Relaxed surfaces of Rb2LaSb4O12F (C2/m)

Miller indices refer to the conventional cell with roughly a = 28.5 Å, b = 9.0 Å, c = 5.3 Å, beta = 90.1°. A slab's termination, or an adsorbate's site, needn't be the most stable one. Unless it was free, the lattice is the bulk crystal's, which may come from another functional.

A (42-1) slab (8 F, 8 La, 96 O, 16 Rb and 32 Sb atoms), relaxed in r2SCAN+rVV10 with the first 64 atoms held:
160
Lattice="13.9478 0 0 1.0992 15.8176 0 0 0 29.1462" pbc="T T F"
Sb 8.033 6.144 12.157
La 14.053 9.032 12.24
Sb 6.104 11.93 12.35
O 7.581 10.551 12.498
O 4.483 13.014 12.471
O 3.172 7.233 12.595
Rb 10.167 2.403 12.715
O 4.736 10.455 12.681
O 1.639 12.915 12.663
O 6.881 4.684 12.778
Sb 3.121 11.661 12.869
F 5.51 0.747 13.024
F 12.482 0.748 13.022
Sb 2.022 5.652 13.177
O 12.211 12.629 13.268
Rb 8.925 14.91 13.331
O 3.504 4.398 13.383
O 14.356 6.857 13.365
O 11.51 6.762 13.548
O 1.972 10.08 13.45
O 0.66 4.299 13.575
Sb 12.988 5.383 13.696
La 5.039 8.281 13.806
Sb 11.059 11.169 13.889
O 12.539 9.789 14.035
O 9.443 12.254 14.017
O 8.124 6.478 14.151
O 9.68 9.705 14.228
O 6.591 12.2 14.229
O 11.833 3.944 14.341
Sb 8.068 10.928 14.429
Rb 0.836 1.543 14.527
Rb 14.211 14.275 14.619
Sb 6.979 4.89 14.717
O 3.214 11.874 14.805
O 8.456 3.618 14.917
O 5.367 6.112 14.919
O 6.923 9.339 14.995
O 5.604 3.564 15.129
O 2.508 6.029 15.111
Sb 3.988 4.649 15.257
La 10.008 7.536 15.341
Sb 2.059 10.435 15.45
O 3.537 9.055 15.598
O 14.387 11.518 15.571
O 13.075 5.738 15.696
Rb 6.122 0.908 15.815
O 0.691 8.96 15.781
O 11.542 11.42 15.764
O 2.836 3.189 15.878
Sb 13.025 10.166 15.969
F 2.565 15.07 16.124
F 9.537 15.071 16.122
Sb 11.926 4.157 16.277
O 8.166 11.134 16.368
Rb 4.88 13.415 16.431
O 13.408 2.903 16.483
O 10.311 5.362 16.465
O 7.466 5.267 16.648
O 11.875 8.585 16.551
O 10.564 2.804 16.675
Sb 8.943 3.887 16.796
La 0.994 6.786 16.906
Sb 7.014 9.674 16.989
O 10.765 14.451 7.962
O 13.563 7.202 8.098
O 2.205 9.786 8.061
O 5.405 13.054 8.482
O 2.453 6.902 8.658
Sb 1.152 8.366 8.697
O 10.575 8.973 8.812
Rb 9.483 4.179 9.008
Rb 11.655 0.051 9.132
La 3.76 11.254 9.072
Sb 12.113 8.006 9.188
Sb 9.934 13.438 9.23
O 8.155 14.394 9.198
O 8.55 11.885 9.297
O 2.044 12.996 9.338
O 7.203 8.675 9.42
O 13.533 9.375 9.375
O 11.256 11.963 9.521
O 11.175 6.298 9.611
Sb 6.912 12.955 9.593
F 10.976 2.369 10.111
O 4.762 5.922 10.19
Sb 6.086 7.39 10.193
O 7.485 5.968 10.27
O 4.41 8.455 10.282
La 9.081 9.744 10.432
O 5.931 11.389 10.424
Sb 3.089 6.919 10.548
O 1.598 8.24 10.618
Sb 1.023 12.556 10.847
O 13.412 13.728 10.782
O 2.504 11.111 11.058
O 10.508 13.863 11.084
O 2.011 5.418 11.207
O 12.146 8.018 11.184
O 13.596 11.242 11.241
Rb 13.665 2.56 11.256
Sb 11.937 12.458 11.299
O 7.025 13.449 11.502
Rb 4.756 2.978 11.588
Sb 11.044 6.409 11.597
Rb 4.705 15.539 11.569
O 12.494 5.115 11.82
O 9.407 7.588 11.779
F 2.152 1.768 11.862
O 9.641 5.041 11.865
O 10.849 10.866 11.928
O 6.55 7.531 12.102
O 8.497 8.287 17.044
O 4.197 4.952 17.218
O 2.553 10.702 17.326
O 5.406 10.776 17.281
F 12.895 14.049 17.284
O 5.64 8.229 17.367
Sb 4.003 9.409 17.549
Rb 10.342 0.279 17.577
O 8.022 2.368 17.644
Rb 10.291 12.839 17.558
Sb 3.11 3.36 17.847
O 1.451 4.576 17.905
O 13.036 10.4 17.939
Rb 1.382 13.258 17.89
O 2.901 7.799 17.963
O 4.539 1.954 18.062
O 12.543 4.707 18.088
Sb 14.024 3.261 18.3
O 1.635 2.089 18.365
O 13.449 7.578 18.529
Sb 11.958 8.898 18.598
O 9.116 4.429 18.723
La 5.966 6.074 18.714
O 10.637 7.363 18.864
O 7.562 9.85 18.876
Sb 8.961 8.428 18.954
O 10.285 9.895 18.956
F 4.071 13.448 19.035
O 3.872 9.52 19.535
Sb 8.135 2.862 19.553
O 3.791 3.854 19.625
O 7.844 7.142 19.726
O 13.003 2.822 19.808
O 6.497 3.933 19.849
O 1.514 6.443 19.771
O 6.892 1.423 19.948
Sb 5.113 2.379 19.917
Sb 2.934 7.812 19.958
Rb 3.392 15.767 20.014
La 11.287 4.563 20.074
Rb 5.564 11.639 20.138
O 4.472 6.844 20.334
Sb 13.895 7.452 20.449
O 12.594 8.916 20.488
O 9.642 2.764 20.664
O 1.484 8.616 21.048
O 12.842 6.032 21.085
O 4.282 1.366 21.184

A (310) slab (4 F, 4 La, 48 O, 8 Rb and 16 Sb atoms), relaxed in r2SCAN+rVV10 with the first 34 atoms held:
80
Lattice="5.3109 0 0 -0.0208 19.6687 0 0 0 28.3708" pbc="T T F"
Sb 3.994 1.897 11.815
O 1.926 12.789 11.836
Rb 4.192 6.212 11.856
O 2.994 3.556 12.066
Sb 1.275 14.601 12.203
O 0.274 16.366 12.334
F 5.29 8.764 12.549
La 1.285 18.598 12.547
O 2.344 1.157 12.756
Sb 1.344 2.911 12.904
O 4.925 13.983 13.027
Rb 4.172 11.304 13.25
O 0.688 4.71 13.286
Sb 3.925 15.639 13.27
O 4.995 1.94 13.584
O 3.272 17.54 13.555
O 2.275 14.77 13.873
O 2.994 5.871 14.498
O 1.997 3.101 14.816
O 0.274 18.701 14.787
Sb 1.344 5.002 15.101
Rb 1.097 9.337 15.121
O 4.581 15.931 15.085
O 0.344 6.658 15.344
Sb 3.925 17.73 15.466
O 2.925 19.484 15.615
La 3.984 2.043 15.824
F 5.29 11.878 15.821
O 4.995 4.275 16.037
Sb 3.994 6.04 16.167
O 2.275 17.085 16.305
O 3.344 7.852 16.535
Rb 1.077 14.429 16.515
Sb 1.275 18.744 16.556
O 4.264 10.078 7.861
O 2.993 19.148 7.958
O 1.983 16.478 8.296
O 5.287 12.894 8.4
O 0.417 0.209 8.578
Sb 1.441 18.218 8.731
Sb 3.86 11.541 8.865
Rb 1.612 3.719 9.012
O 2.764 13.277 8.997
La 3.913 15.308 9.261
O 4.986 17.629 9.526
Sb 4.055 19.452 9.568
O 2.159 10.916 9.667
O 3.427 1.603 9.939
Rb 0.63 8.607 9.88
F 0.825 5.949 9.955
Sb 1.155 12.551 9.985
O 0.585 14.476 10.364
O 2.401 18.544 10.412
O 4.867 11.549 10.559
O 0.345 2.752 11.234
O 4.723 0.024 11.472
O 2.949 15.566 11.487
O 0.567 0.949 16.899
O 2.32 5.076 16.884
O 4.925 17.889 17.136
O 0.402 9.092 17.811
O 2.869 2.097 17.959
O 4.685 6.165 18.007
Sb 4.114 8.09 18.386
F 4.445 14.692 18.416
O 1.842 19.038 18.431
Rb 4.639 12.034 18.491
O 3.11 9.725 18.704
Sb 1.215 1.189 18.802
O 0.283 3.012 18.844
La 1.356 5.333 19.11
O 2.505 7.365 19.374
Rb 3.657 16.922 19.359
Sb 1.409 9.1 19.506
Sb 3.828 2.423 19.64
O 4.873 0.763 19.793
O 5.293 7.747 19.971
O 3.286 4.163 20.075
O 2.277 1.493 20.413
O 1.005 10.563 20.51

A (511) slab (6 F, 6 La, 72 O, 12 Rb and 24 Sb atoms), relaxed in r2SCAN+rVV10 with the first 40 atoms held:
120
Lattice="10.4845 0 0 -1.4939 18.2881 0 0 0 25.6192" pbc="T T F"
O -0.009 6.59 11.52
O 5.241 6.592 11.517
O 1.003 3.794 11.556
O 6.242 3.779 11.558
O 2.569 13.439 11.826
O 7.802 13.449 11.819
O 3.583 10.644 11.863
O 8.828 10.646 11.871
F 6.777 17.944 11.918
Sb 6.878 5.542 12.108
Sb 1.632 5.558 12.1
Sb 4.211 12.513 12.322
Sb 9.452 12.529 12.316
O 2.609 7.312 12.398
O 7.855 7.293 12.404
Rb 4.271 16.752 12.622
Rb 9.652 2.035 12.71
O -0.056 14.187 12.687
O 5.187 14.159 12.709
La 1.602 9.525 12.816
La 6.856 9.509 12.803
O 8.514 4.847 12.933
O 3.272 4.875 12.91
Rb -1.194 16.999 12.91
Rb 4.187 2.282 12.997
O 0.603 11.741 13.216
O 5.85 11.722 13.221
Sb 4.247 6.521 13.297
Sb 9.492 6.504 13.304
Sb 1.58 13.492 13.512
Sb 6.826 13.476 13.519
F 1.681 1.09 13.701
O -0.37 8.388 13.748
O 0.656 5.584 13.8
O 5.89 5.594 13.793
O 4.876 8.389 13.756
O 3.218 12.441 14.102
O 8.468 12.444 14.099
O 7.456 15.239 14.063
O 2.217 15.254 14.062
O 4.017 1.515 7.245
O 9.186 1.341 7.407
O 8.223 4.144 8.166
O 2.97 4.194 8.18
O 1.023 7.707 8.348
O 6.249 7.712 8.343
O -0.029 10.393 8.264
O 5.221 10.411 8.257
Sb 9.622 2.719 8.511
Sb 4.394 2.802 8.474
O 0.22 4.454 8.781
O 5.476 4.51 8.782
Sb 1.533 9.417 8.931
Sb 6.765 9.414 8.933
Rb 1.014 17.952 8.857
O 2.543 11.099 8.952
O 7.802 11.086 8.953
Rb 8.021 14.159 9.122
O 6.07 2.091 9.24
La 4.303 6.502 9.219
La 9.578 6.47 9.211
F -0.411 15.703 9.226
O 0.845 2.044 9.265
Rb 1.88 14.408 9.391
Rb 5.82 17.972 9.401
Sb 1.812 3.673 9.724
Sb 7.059 3.691 9.72
O 3.281 8.778 9.697
O 8.511 8.757 9.71
Sb 4.191 10.603 9.915
Sb 9.434 10.563 9.929
F 3.313 16.728 9.998
O 3.411 2.614 10.183
O 8.636 2.627 10.215
O 2.352 5.58 10.271
O 7.623 5.571 10.281
O -0.467 12.369 10.41
O 4.79 12.382 10.425
O 0.591 9.581 10.644
O 5.828 9.596 10.641
O 2.631 9.438 14.978
O 7.868 9.453 14.975
O 3.669 6.651 15.194
O 8.926 6.665 15.21
O 0.836 13.462 15.338
O 6.106 13.453 15.348
O -0.178 16.407 15.404
O 5.048 16.42 15.436
F 5.146 2.305 15.621
Sb 4.268 8.431 15.705
Sb 9.509 8.471 15.69
O -0.052 10.277 15.909
O 5.177 10.256 15.922
Sb 1.4 15.342 15.899
Sb 6.647 15.36 15.895
Rb 2.639 1.061 16.218
Rb 6.578 4.626 16.228
F 8.87 3.33 16.393
La 4.156 12.532 16.4
La 9.365 12.564 16.408
O 2.389 16.943 16.379
O 7.614 16.99 16.354
Rb 0.437 4.874 16.497
O 0.657 7.948 16.667
O 5.916 7.934 16.667
Sb 1.693 9.62 16.686
Sb 6.926 9.617 16.688
Rb 7.445 1.081 16.762
O 2.983 14.523 16.837
O 8.239 14.58 16.838
Sb 4.064 16.232 17.146
Sb -1.164 16.314 17.108
O 2.21 11.322 17.277
O 7.436 11.326 17.271
O 3.237 8.622 17.362
O 8.487 8.64 17.355
O 5.488 14.839 17.439
O 0.236 14.889 17.453
O -0.728 17.693 18.212
O 4.442 17.518 18.374

A (33-1) slab (10 F, 10 La, 120 O, 20 Rb and 40 Sb atoms), relaxed in r2SCAN+rVV10 with the first 78 atoms held:
200
Lattice="14.9473 0 0 2.7558 18.1101 0 0 0 29.3237" pbc="T T F"
F 14.271 3.646 12.532
Sb 9.79 5.098 12.587
Sb 10.227 8.106 12.595
Sb 11.152 14.151 12.579
Sb 11.622 17.163 12.601
Rb 2.684 16.848 12.791
O 8.715 6.799 12.914
O 10.091 15.861 12.909
Rb 1.319 8.178 13.004
O 5.409 5.625 13.099
O 5.917 9.03 13.103
O 6.769 14.675 13.09
O 7.29 18.086 13.109
O 7.687 0.599 13.216
O 8.207 4.01 13.235
O 9.06 9.655 13.222
O 9.568 13.06 13.226
Rb 13.658 10.507 13.321
O 4.886 2.824 13.416
O 6.262 11.886 13.412
Rb 12.293 1.837 13.534
Sb 3.355 1.522 13.724
Sb 3.825 4.534 13.746
Sb 4.75 10.579 13.73
Sb 5.187 13.587 13.739
F 15.653 15.039 13.793
O 2.441 3.207 14.102
O 3.805 12.256 14.102
O 1.887 0.417 14.404
O 10.342 4.83 14.448
O 2.782 6.064 14.391
La 6.805 7.16 14.432
O 10.815 8.238 14.45
O 3.299 9.467 14.414
O 11.686 13.89 14.438
O 4.169 15.118 14.402
La 8.179 16.196 14.42
O 12.202 17.293 14.462
O 9.788 2.039 14.75
O 11.18 11.1 14.75
Sb 8.403 0.712 15.106
Sb 8.873 3.724 15.128
F 14.278 8.318 15.059
Sb 9.797 9.769 15.114
Sb 10.235 12.777 15.122
Rb 14.883 3.41 15.318
O 7.343 2.422 15.436
O 8.722 11.47 15.44
Rb 16.274 12.849 15.531
O 4.021 1.236 15.617
O 4.541 4.648 15.636
O 5.417 10.296 15.626
O 5.925 13.701 15.63
O 7.695 5.27 15.743
O 9.067 14.326 15.749
O 8.215 8.681 15.762
Rb 13.665 15.178 15.848
O 9.575 17.731 15.753
O 4.893 7.495 15.943
O 6.269 16.557 15.939
Rb 12.3 6.508 16.061
Sb 2.439 0.148 16.265
F 12.905 1.6 16.32
Sb 3.363 6.193 16.251
Sb 3.833 9.205 16.273
Sb 4.757 15.251 16.257
O 2.448 7.878 16.629
O 3.812 16.928 16.629
O 1.421 1.679 16.929
La 5.431 2.757 16.947
O 1.894 5.088 16.931
O 2.789 10.735 16.917
O 3.306 14.138 16.941
O 8.937 0.451 16.965
O 9.454 3.854 16.988
O 10.349 9.501 16.975
La 6.813 11.832 16.959
O 10.822 12.909 16.977
O 6.971 5.33 8.132
O 7.519 8.768 8.13
O 8.373 14.424 8.07
O 8.864 17.802 8.083
O 4.223 2.856 8.283
O 5.627 11.967 8.302
O 11.594 13.814 8.56
O 12.128 17.37 8.558
O 10.466 4.753 8.696
O 10.937 8.182 8.71
O 8.078 11.563 8.693
Sb 5.201 1.17 8.761
O 6.666 2.507 8.763
Sb 5.635 4.193 8.79
Sb 6.586 10.262 8.77
Sb 7.08 13.272 8.754
Rb 3.751 16.523 8.772
La 10.015 15.898 9.008
La 8.431 6.859 9.125
O 5.715 14.644 9.247
O 3.488 0.269 9.264
O 4.286 5.556 9.27
O 4.886 9.383 9.259
O 10.912 1.808 9.414
O 12.237 10.897 9.374
Rb 12.62 6.146 9.75
Sb 11.378 12.603 9.944
Sb 9.582 0.439 9.974
Sb 10.032 3.494 9.989
Sb 10.922 9.542 9.979
F 17.144 15.327 10.436
O 8.652 2.149 10.46
O 10.008 11.24 10.472
Rb 2.788 12.416 10.51
O 5.428 1.028 10.72
O 5.919 4.302 10.744
O 6.828 10.093 10.721
O 7.323 13.348 10.71
Rb 1.24 3.373 10.833
O 8.862 4.963 10.818
O 6.29 7.219 10.821
O 9.378 8.51 10.833
O 10.238 14.054 10.813
O 10.797 17.519 10.826
O 7.675 16.262 10.878
Sb 4.779 5.913 11.155
Sb 5.239 8.928 11.154
Sb 6.185 14.944 11.158
Sb 6.634 17.958 11.171
O 3.808 7.604 11.426
O 5.173 16.644 11.352
Rb 14.951 14.17 11.507
O 10.361 0.078 11.74
O 10.897 3.674 11.739
O 11.732 9.101 11.711
O 12.266 12.733 11.699
O 2.762 1.341 11.856
O 3.287 4.838 11.88
O 4.166 10.421 11.861
O 4.696 13.866 11.861
La 6.809 2.49 12.013
La 8.169 11.541 12.038
O 11.161 6.434 12.161
F 15.765 11.591 12.239
O 12.536 15.478 12.196
O 9.853 6.691 17.508
Rb 14.962 8.997 17.457
O 11.236 15.764 17.498
F 14.381 11.639 17.598
Sb 8.376 5.384 17.67
Sb 8.848 8.399 17.68
Sb 9.776 14.443 17.68
Sb 10.204 17.454 17.674
O 4.132 5.831 18.04
O 7.36 7.09 17.983
O 8.732 16.133 17.993
O 3.293 0.272 18.054
O 6.283 0.904 18.109
O 6.8 4.267 18.122
O 4.663 9.326 18.074
O 7.693 9.969 18.114
O 8.185 13.32 18.127
O 5.534 14.893 18.052
Rb 16.407 17.569 18.066
Rb 11.032 1.965 18.183
F 14.833 15.307 18.256
O 3.487 3.098 18.418
O 4.872 12.149 18.434
F 12.7 8 18.539
Rb 11.982 10.787 18.615
Sb 2.073 1.758 18.8
Sb 2.524 4.794 18.793
Sb 3.451 10.812 18.79
Sb 3.94 13.865 18.797
O 1.146 3.454 19.285
O 2.547 12.526 19.287
O 8.734 4.945 19.596
O 9.309 8.747 19.605
Rb 14.901 13.143 19.593
O 10.129 13.966 19.597
O 10.655 17.803 19.597
F 11.839 0.162 19.794
La 4.897 7.44 19.797
La 6.3 16.56 19.801
O 5.534 2.751 19.912
O 6.919 11.802 19.951
Rb 13.006 16.362 19.974
Sb 6.521 1.04 20.065
Sb 6.999 4.08 20.077
Rb 11.158 6.694 20.143
Sb 7.897 10.086 20.071
Sb 8.385 13.142 20.079
O 1.765 0.536 20.16
O 2.689 6 20.198
O 3.073 9.646 20.173
O 4.008 15.078 20.195
O 9.3 11.419 20.637
O 7.893 2.385 20.679
O 6.063 5.558 20.731
O 6.564 8.956 20.724
O 7.437 14.612 20.732
O 7.933 18.037 20.734

A (53-1) slab (10 F, 10 La, 120 O, 20 Rb and 40 Sb atoms), relaxed in r2SCAN+rVV10 with the first 84 atoms held:
200
Lattice="15.8558 0 0 -2.7388 18.1127 0 0 0 30.032" pbc="T T F"
Rb 1.168 17.271 12.511
La 9.416 4.787 12.64
La 8.05 13.823 12.628
Rb 2.402 8.581 12.714
Rb 0.442 1.339 12.757
F -0.322 14.935 13.228
O 13.432 3.602 13.276
O 12.873 6.997 13.271
O 12.031 12.653 13.261
O 11.511 16.056 13.284
O 7.831 1.69 13.529
O 6.993 7.344 13.521
O 6.468 10.747 13.523
O 5.61 16.391 13.51
O 13.684 0.765 13.554
O 12.326 9.831 13.556
Sb 12.266 2.097 13.74
Sb 11.358 8.144 13.726
Sb 10.882 11.146 13.731
Sb 9.975 17.194 13.716
O 11.158 0.395 13.832
O 7.275 4.507 13.818
O 9.792 9.444 13.836
O 5.902 13.57 13.814
Sb 6.167 2.804 13.91
Sb 5.719 5.82 13.934
Sb 4.811 11.868 13.919
Sb 4.336 14.87 13.924
O 10.602 3.211 14.122
O 4.749 4.136 14.096
O 10.084 6.623 14.141
O 9.226 12.267 14.127
O 3.368 13.183 14.094
O 8.701 15.67 14.129
O 5.001 1.3 14.374
O 4.183 6.958 14.367
F 0.16 8.079 14.422
O 3.663 10.361 14.389
O 2.821 16.017 14.38
Rb 2.135 3.562 14.893
Rb 13.292 14.433 14.937
La 9.017 0.115 15.01
La 7.644 9.191 15.022
Rb 14.526 5.743 15.139
Rb 0.63 12.985 15.095
F 0.645 1.226 15.61
O 10.259 17.057 15.643
O 12.478 2.347 15.665
O 11.66 8.005 15.658
O 11.101 11.401 15.652
O 6.577 2.682 15.891
O 11.912 5.169 15.936
O 6.059 6.094 15.91
O 5.221 11.748 15.903
O 10.554 14.235 15.938
O 4.696 15.151 15.905
Sb 10.942 3.485 16.098
Sb 10.494 6.501 16.122
Sb 9.586 12.548 16.108
Sb 9.111 15.55 16.113
O 9.386 4.798 16.214
O 5.503 8.911 16.2
O 8.02 13.848 16.218
O 4.13 17.973 16.196
Sb 5.303 1.161 16.306
Sb 4.395 7.208 16.292
Sb 3.947 10.224 16.316
Sb 3.04 16.272 16.301
O 9.668 1.961 16.511
O 8.83 7.615 16.503
O 2.977 8.54 16.478
O 8.312 11.027 16.522
O 7.454 16.671 16.509
O 1.596 17.586 16.476
O 2.411 11.362 16.748
O 3.787 2.308 16.761
O 3.229 5.703 16.756
F -1.612 12.483 16.804
O 1.891 14.765 16.771
Rb 14.259 0.724 17.318
Rb 0.363 7.966 17.275
La 7.245 4.518 17.392
La 5.872 13.594 17.404
Rb 12.754 10.147 17.521
O 6.219 13.616 8.544
O 7.579 4.475 8.551
Rb 2.878 17.253 8.758
O 10.299 2.033 8.885
O 9.402 7.644 8.892
O 8.87 11.096 8.876
O 8.107 16.736 8.874
Sb 8.849 3.124 9.33
Sb 8.349 6.162 9.346
Sb 7.437 12.213 9.327
Sb 7.052 15.266 9.335
O 7.413 1.76 9.543
O 5.279 16.147 9.538
O 6.589 7.022 9.554
O 5.992 10.897 9.55
O 9.783 4.84 9.689
O 8.436 13.893 9.681
La 11.795 0.526 10.025
O 13.57 2.526 10.015
O 12.261 11.676 10.004
O 11.443 17.157 10.029
O 12.983 8.11 10.127
La 10.171 9.532 10.069
F 1.428 15.621 10.138
Rb 2.741 13.064 10.6
Rb 4.02 4.014 10.693
Rb -0.505 13.885 10.898
O 12.653 14.511 11.039
O 14.059 5.412 11.06
O 8.763 2.975 11.298
Sb 13.057 3.737 11.331
O 8.249 6.332 11.318
Sb 12.613 6.767 11.33
O 7.403 12.026 11.298
Sb 11.646 12.806 11.325
O 6.906 15.395 11.299
Sb 11.227 15.858 11.334
O 9.078 0.118 11.443
O 7.704 9.177 11.358
Sb 7.552 1.418 11.515
O 11.593 5.07 11.485
Sb 6.618 7.478 11.495
O 5.152 8.793 11.548
Sb 6.156 10.481 11.496
O 10.211 14.158 11.498
Sb 5.286 16.531 11.511
O 3.791 17.84 11.457
O 11.719 2.269 11.841
O 10.897 7.817 11.811
O 10.326 11.324 11.828
F 0.739 11.58 11.801
O 9.519 16.888 11.813
O 5.969 2.511 11.963
O 5.421 5.99 11.992
O 4.595 11.58 11.982
O 4.086 15.044 11.975
F 2.251 3.019 12.265
Rb -1.003 9.686 12.422
Rb -0.931 17.732 17.61
F 14.409 6.286 17.767
O 11.24 3.315 18.04
O 10.692 6.794 18.069
O 9.836 12.374 18.057
O 9.327 15.837 18.05
O 5.764 1.488 18.221
O 4.942 7.036 18.191
O 4.403 10.529 18.219
F 13.183 15.838 18.231
O 3.596 16.094 18.204
O 11.508 0.512 18.484
Sb 10.042 1.828 18.537
O 5.068 4.235 18.547
Sb 9.109 7.887 18.517
Sb 8.636 10.887 18.521
O 3.711 13.26 18.534
Sb 7.766 16.937 18.536
O 7.583 9.187 18.589
O 10.131 9.577 18.575
O 8.957 0.128 18.674
Sb 4.048 2.538 18.702
O 8.412 2.973 18.714
Sb 3.604 5.568 18.701
O 7.897 6.33 18.734
Sb 2.695 11.56 18.698
O 7.016 12.023 18.733
Sb 2.276 14.612 18.707
O 6.519 15.391 18.734
O 2.601 3.893 18.972
O 1.269 12.906 18.993
Rb -1.428 13.533 19.134
Rb 12.641 5.291 19.339
Rb 11.181 14.354 19.432
O 3.678 1.195 19.905
F 12.494 11.797 19.894
O 3.091 6.779 20.017
La 4.866 8.779 20.007
O 2.479 10.261 20.003
O 1.661 15.742 20.028
La 3.751 17.886 19.963
O 6.878 4.466 20.343
O 5.486 13.525 20.351
O 10.072 2.283 20.478
O 9.247 7.545 20.489
O 8.643 11.271 20.494
O 7.93 16.521 20.482
Sb 8.312 3.143 20.686
Sb 7.812 6.181 20.702
Sb 6.87 12.151 20.697
Sb 6.485 15.205 20.705
O 7.258 1.661 21.14
O 6.362 7.273 21.147
O 5.815 10.682 21.158
O 5.052 16.322 21.156
Rb 11.044 10.164 21.274
O 9.081 4.83 21.481
O 7.703 13.801 21.488

A (201) slab (6 F, 6 La, 72 O, 12 Rb and 24 Sb atoms), relaxed in r2SCAN+rVV10:
120
Lattice="9.0398 0 0 -4.5199 15.2125 0 0 0 31.2786" pbc="T T F"
O 0 11.783 7.994
O 2.811 9.424 8.173
O 6.229 9.424 8.173
O 0 9.379 8.744
Sb -1.503 10.66 8.669
Sb 1.503 10.66 8.669
O -2.658 12.235 8.918
O 2.658 12.235 8.918
Rb 0 2.846 9.084
O 2.847 6.25 9.224
O 6.193 6.25 9.224
La 4.52 8.354 9.329
O 0 5.468 9.963
Rb 4.52 0.332 10.276
F 2.292 2.184 10.395
F 6.748 2.184 10.395
Rb 4.52 4.015 10.47
Sb -1.542 6.616 10.492
Sb 1.542 6.616 10.492
O -1.578 10.722 10.658
O 1.578 10.722 10.658
O 4.52 10.794 10.772
O 0 7.814 10.86
Sb -3.007 12.132 10.85
Sb 3.007 12.132 10.85
O 4.52 13.378 10.918
O 2.757 8.083 11.207
O 6.282 8.083 11.207
O -1.74 13.56 11.354
O 1.74 13.56 11.354
Rb 0 0.767 11.89
La 0 9.843 12.246
O 1.776 5.949 12.303
O 7.264 5.949 12.303
O 4.52 6.165 12.68
O -2.856 11.837 12.902
O 2.856 11.837 12.902
Sb 3.002 7.354 13.046
Sb 6.037 7.354 13.046
O 0 12.002 13.251
Sb -1.532 13.323 13.286
Sb 1.532 13.323 13.286
O 4.52 8.651 13.38
O 0 14.561 13.38
O -1.671 8.762 13.618
O 1.671 8.762 13.618
O -2.808 14.72 13.8
O 2.808 14.72 13.8
Rb 0 4.556 14.17
La 4.52 10.829 14.446
Rb 4.52 2.182 14.835
O 2.791 6.897 14.936
O 6.249 6.897 14.936
O -1.676 12.923 15.28
O 1.676 12.923 15.28
O 0 7.058 15.372
F 2.26 3.723 15.639
F 6.78 3.723 15.639
Sb -1.525 8.267 15.558
Sb 1.525 8.267 15.558
O 4.52 13.039 15.573
O 0 9.619 15.705
Sb -2.995 14.391 15.721
Sb 2.995 14.391 15.721
O 0 0.388 15.906
O -2.844 9.735 15.999
O 2.844 9.735 15.999
O 2.791 0.549 16.343
O 6.249 0.549 16.343
Rb 4.52 5.264 16.443
La 0 11.829 16.833
Rb 0 2.89 17.108
O -1.712 7.938 17.479
O 1.712 7.938 17.479
O -2.849 13.896 17.661
O 2.849 13.896 17.661
O 4.52 8.097 17.898
O 0 14.007 17.898
Sb 2.988 9.335 17.993
Sb 6.052 9.335 17.993
O 4.52 10.656 18.028
Sb 3.002 0.091 18.233
Sb 6.037 0.091 18.233
O -1.664 10.821 18.376
O 1.664 10.821 18.376
O 4.52 1.28 18.599
O 1.776 1.497 18.976
O 7.264 1.497 18.976
La 4.52 12.815 19.032
Rb 0 6.679 19.388
O 2.78 9.098 19.924
O 6.26 9.098 19.924
O -1.763 14.575 20.072
O 1.763 14.575 20.072
O 0 9.28 20.361
Sb -1.513 10.527 20.428
Sb 1.513 10.527 20.428
O 4.52 14.844 20.418
O 0 11.864 20.506
O -2.942 11.936 20.62
O 2.942 11.936 20.62
Sb 1.542 0.829 20.786
Sb 7.497 0.829 20.786
Rb 4.52 3.431 20.808
F 2.292 5.262 20.883
F 6.748 5.262 20.883
Rb 4.52 7.113 21.003
O 0 1.977 21.315
La 0 14.304 21.95
O 2.847 1.196 22.055
O 6.193 1.196 22.055
Rb 0 4.6 22.194
O -1.862 10.423 22.361
O 1.862 10.423 22.361
O 4.52 13.279 22.535
Sb -3.017 11.998 22.61
Sb 3.017 11.998 22.61
O -1.709 13.234 23.105
O 1.709 13.234 23.105
O 4.52 10.875 23.284
